Relaxed crystal structures

GeVO4 (Cmmm), relaxed in r2SCAN+U:
{"group": "Cmmm", "cell": {"a": 6.276, "b": 6.269, "c": 2.913}, "sites": [["Ge", "2a", 0, 0, 0], ["V", "2c", 0.5, 0, 0.5], ["O", "4h", 0.1958, 0, 0.5], ["O", "4i", 0, 0.2986, 0]]}

TiVO4 (Amm2), relaxed in r2SCAN+U:
{"group": "Amm2", "cell": {"a": 2.979, "b": 6.38, "c": 6.452}, "sites": [["Ti", "2a", 0, 0, 0.012], ["V", "2b", 0.5, 0, 0.5172], ["O", "2b", 0.5, 0, 0.1908], ["O", "2b", 0.5, 0, 0.7922], ["O", "4d", 0, 0.3054, -0.0106]]}
